Relaxed structures: Fr2KYBr6

Films of Fr2KYBr6 with (110) faces were cut to different thicknesses. Each has the bulk's composition, and bare surfaces. The in-plane lattice was held at the bulk's, and all atoms relaxed.

Fr2KYBr6 (Fm-3m), relaxed in PBEsol (VASP):
{"group": "Fm-3m", "cell": {"a": 11.667}, "sites": [["Br", "24e", 0, 0, 0.2641], ["Fr", "8c", 0.25, 0.25, 0.25], ["K", "4a", 0, 0, 0], ["Y", "4b", 0, 0, 0.5]]}

The (110) surface of Fr2KYBr6 (Fm-3m), 8.2 Å film, relaxed in HSE06 (VASP):
20
Lattice="8.4074 0 0 0 11.8899 0 0 0 21.0177" pbc="T T F"
Br 2.073 0 6.865
Br 6.334 0 6.865
K 4.204 5.945 8.112
Y 4.204 0 8.552
Br 4.204 2.814 8.575
Br 4.204 9.076 8.575
Fr 0 2.489 8.79
Fr 0 9.401 8.79
Br 1.862 5.945 10.259
Br 6.546 5.945 10.259
Br 2.342 0 10.759
Br 6.065 0 10.759
Fr 4.204 3.456 12.228
Fr 4.204 8.434 12.228
Br 0 3.131 12.443
Br 0 8.759 12.443
Y 0 5.945 12.466
K 0 0 12.905
Br 2.13 5.945 14.153
Br 6.277 5.945 14.153

The (110) surface of Fr2KYBr6 (Fm-3m), 8.2 Å film, relaxed in PBEsol (VASP):
20
Lattice="8.25 0 0 0 11.6673 0 0 0 21.0177" pbc="T T F"
Br 1.996 0 6.93
Br 6.254 0 6.93
K 4.125 5.834 8.075
Y 4.125 0 8.595
Br 4.125 2.783 8.606
Br 4.125 8.884 8.606
Fr 0 2.422 8.856
Fr 0 9.245 8.856
Br 1.843 5.834 10.233
Br 6.407 5.834 10.233
Br 2.282 0 10.785
Br 5.968 0 10.785
Fr 4.125 3.411 12.162
Fr 4.125 8.256 12.162
Br 0 3.05 12.412
Y 0 5.834 12.423
Br 0 8.617 12.412
K 0 0 12.943
Br 2.129 5.834 14.088
Br 6.121 5.834 14.088

The (110) surface of Fr2KYBr6 (Fm-3m), 8.2 Å film, relaxed in r2SCAN (VASP):
20
Lattice="8.3407 0 0 0 11.7955 0 0 0 21.0177" pbc="T T F"
Br 2.044 0 6.853
Br 6.297 0 6.853
K 4.17 5.898 8.075
Y 4.17 0 8.552
Br 4.17 2.81 8.582
Br 4.17 8.985 8.582
Fr 0 2.487 8.793
Fr 0 9.308 8.793
Br 1.87 5.898 10.259
Br 6.47 5.898 10.259
Br 2.3 0 10.759
Br 6.041 0 10.759
Fr 4.17 3.41 12.224
Fr 4.17 8.385 12.224
Br 0 3.088 12.435
Br 0 8.708 12.435
Y 0 5.898 12.465
K 0 0 12.942
Br 2.126 5.898 14.165
Br 6.214 5.898 14.165

The (110) surface of Fr2KYBr6 (Fm-3m), 12.4 Å film, relaxed in HSE06 (VASP):
30
Lattice="8.4074 0 0 0 11.8899 0 0 0 25.1425" pbc="T T F"
Br 2.067 0 6.626
Br 6.34 0 6.626
Y 4.204 0 8.293
K 4.204 5.945 8.344
Br 4.204 2.808 8.516
Br 4.204 9.082 8.516
Fr 0 2.456 8.689
Fr 0 9.434 8.689
Br 2.314 0 10.451
Br 6.094 0 10.451
Br 1.936 5.945 10.559
Br 6.471 5.945 10.559
K 0 0 12.571
Fr 4.204 2.865 12.571
Br 0 3.161 12.571
Y 0 5.945 12.571
Br 0 8.728 12.571
Fr 4.204 9.025 12.571
Br 1.936 5.945 14.584
Br 6.471 5.945 14.584
Br 2.314 0 14.692
Br 6.094 0 14.692
Fr 0 2.456 16.454
Fr 0 9.434 16.454
Br 4.204 2.808 16.626
Br 4.204 9.082 16.626
Y 4.204 0 16.85
K 4.204 5.945 16.799
Br 2.067 0 18.516
Br 6.34 0 18.516

The (110) surface of Fr2KYBr6 (Fm-3m), 12.4 Å film, relaxed in PBEsol (VASP):
30
Lattice="8.25 0 0 0 11.6673 0 0 0 25.1425" pbc="T T F"
Br 1.976 0 6.719
Br 6.274 0 6.719
Y 4.125 0 8.352
K 4.125 5.834 8.366
Br 4.125 2.773 8.611
Br 4.125 8.894 8.611
Fr 0 2.393 8.789
Fr 0 9.274 8.789
Br 2.275 0 10.514
Br 5.975 0 10.514
Br 1.931 5.834 10.583
Br 6.319 5.834 10.583
K 0 0 12.571
Fr 4.125 2.806 12.571
Br 0 3.073 12.571
Y 0 5.834 12.571
Br 0 8.594 12.571
Fr 4.125 8.861 12.571
Br 2.275 0 14.628
Br 5.975 0 14.628
Br 1.931 5.834 14.559
Br 6.319 5.834 14.559
Fr 0 2.393 16.353
Fr 0 9.274 16.353
Br 4.125 2.773 16.532
Br 4.125 8.894 16.532
Y 4.125 0 16.791
K 4.125 5.834 16.776
Br 1.976 0 18.424
Br 6.274 0 18.424

The (110) surface of Fr2KYBr6 (Fm-3m), 12.4 Å film, relaxed in r2SCAN (VASP):
30
Lattice="8.3407 0 0 0 11.7955 0 0 0 25.1425" pbc="T T F"
Br 2.03 0 6.636
Br 6.311 0 6.636
Y 4.17 0 8.312
K 4.17 5.898 8.325
Br 4.17 2.806 8.562
Br 4.17 8.99 8.562
Fr 0 2.466 8.719
Fr 0 9.33 8.719
Br 2.287 0 10.48
Br 6.054 0 10.48
Br 1.949 5.898 10.565
Br 6.392 5.898 10.565
K 0 0 12.571
Fr 4.17 2.851 12.571
Br 0 3.115 12.571
Y 0 5.898 12.571
Br 0 8.68 12.571
Fr 4.17 8.944 12.571
Br 1.949 5.898 14.578
Br 6.392 5.898 14.578
Br 2.287 0 14.663
Br 6.054 0 14.663
Fr 0 2.466 16.424
Fr 0 9.33 16.424
Br 4.17 2.806 16.581
Br 4.17 8.99 16.581
Y 4.17 0 16.83
K 4.17 5.898 16.817
Br 2.03 0 18.506
Br 6.311 0 18.506

The (110) surface of Fr2KYBr6 (Fm-3m), 16.5 Å film, relaxed in HSE06 (VASP):
40
Lattice="8.4074 0 0 0 11.8899 0 0 0 29.2673" pbc="T T F"
Br 2.08 0 6.709
Br 6.327 0 6.709
K 4.204 5.945 8.13
Y 4.204 0 8.403
Br 4.204 2.811 8.58
Br 4.204 9.079 8.58
Fr 0 2.45 8.717
Fr 0 9.44 8.717
Br 1.9 5.945 10.289
Br 6.507 5.945 10.289
Br 2.317 0 10.572
Br 6.09 0 10.572
Y 0 5.945 12.333
Fr 4.204 2.99 12.46
Br 0 3.164 12.459
Br 0 8.726 12.459
Fr 4.204 8.9 12.46
K 0 0 12.747
Br 2.025 5.945 14.232
Br 6.383 5.945 14.232
Br 2.179 0 15.036
Br 6.228 0 15.036
K 4.204 5.945 16.521
Br 4.204 2.781 16.809
Fr 0 2.955 16.807
Fr 0 8.935 16.807
Br 4.204 9.109 16.809
Y 4.204 0 16.935
Br 1.887 5.945 18.695
Br 6.521 5.945 18.695
Br 2.303 0 18.978
Br 6.104 0 18.978
Fr 4.204 3.495 20.55
Fr 4.204 8.395 20.55
Br 0 3.134 20.687
Br 0 8.756 20.687
Y 0 5.945 20.864
K 0 0 21.137
Br 2.123 5.945 22.558
Br 6.284 5.945 22.558

The (110) surface of Fr2KYBr6 (Fm-3m), 16.5 Å film, relaxed in PBEsol (VASP):
40
Lattice="8.25 0 0 0 11.6673 0 0 0 29.2673" pbc="T T F"
Br 2.003 0 6.809
Br 6.247 0 6.809
K 4.125 5.834 8.076
Y 4.125 0 8.483
Br 4.125 2.783 8.647
Br 4.125 8.884 8.647
Fr 0 2.391 8.805
Fr 0 9.276 8.805
Br 1.882 5.834 10.241
Br 6.368 5.834 10.241
Br 2.267 0 10.645
Br 5.983 0 10.645
Y 0 5.834 12.285
Fr 4.125 3.032 12.365
Br 0 3.082 12.422
Br 0 8.586 12.422
Fr 4.125 8.636 12.365
K 0 0 12.818
Br 2.047 5.834 14.128
Br 6.203 5.834 14.128
Br 2.078 0 15.139
Br 6.172 0 15.139
K 4.125 5.834 16.449
Br 4.125 2.752 16.845
Br 4.125 8.915 16.845
Fr 0 2.802 16.902
Fr 0 8.865 16.902
Y 4.125 0 16.982
Br 1.858 5.834 18.622
Br 6.392 5.834 18.622
Br 2.243 0 19.026
Br 6.007 0 19.026
Fr 4.125 3.443 20.463
Fr 4.125 8.225 20.463
Br 0 3.051 20.621
Br 0 8.617 20.621
Y 0 5.834 20.784
K 0 0 21.192
Br 2.122 5.834 22.458
Br 6.128 5.834 22.458

The (110) surface of Fr2KYBr6 (Fm-3m), 16.5 Å film, relaxed in r2SCAN (VASP):
40
Lattice="8.3407 0 0 0 11.7955 0 0 0 29.2673" pbc="T T F"
Br 2.048 0 6.716
Br 6.293 0 6.716
K 4.17 5.898 8.111
Y 4.17 0 8.418
Br 4.17 2.808 8.622
Br 4.17 8.988 8.622
Fr 0 2.462 8.744
Fr 0 9.334 8.744
Br 1.915 5.898 10.31
Br 6.426 5.898 10.31
Br 2.284 0 10.593
Br 6.057 0 10.593
Y 0 5.898 12.344
Fr 4.17 2.926 12.512
Br 0 3.118 12.483
Br 0 8.678 12.483
Fr 4.17 8.869 12.512
K 0 0 12.748
Br 2.007 5.898 14.269
Br 6.333 5.898 14.269
Br 2.163 0 14.998
Br 6.178 0 14.998
K 4.17 5.898 16.519
Br 4.17 2.78 16.785
Fr 0 2.971 16.755
Fr 0 8.824 16.755
Br 4.17 9.015 16.785
Y 4.17 0 16.923
Br 1.887 5.898 18.675
Br 6.454 5.898 18.675
Br 2.256 0 18.957
Br 6.085 0 18.957
Fr 4.17 3.436 20.523
Fr 4.17 8.359 20.523
Br 0 3.09 20.646
Br 0 8.706 20.646
Y 0 5.898 20.849
K 0 0 21.156
Br 2.123 5.898 22.551
Br 6.218 5.898 22.551
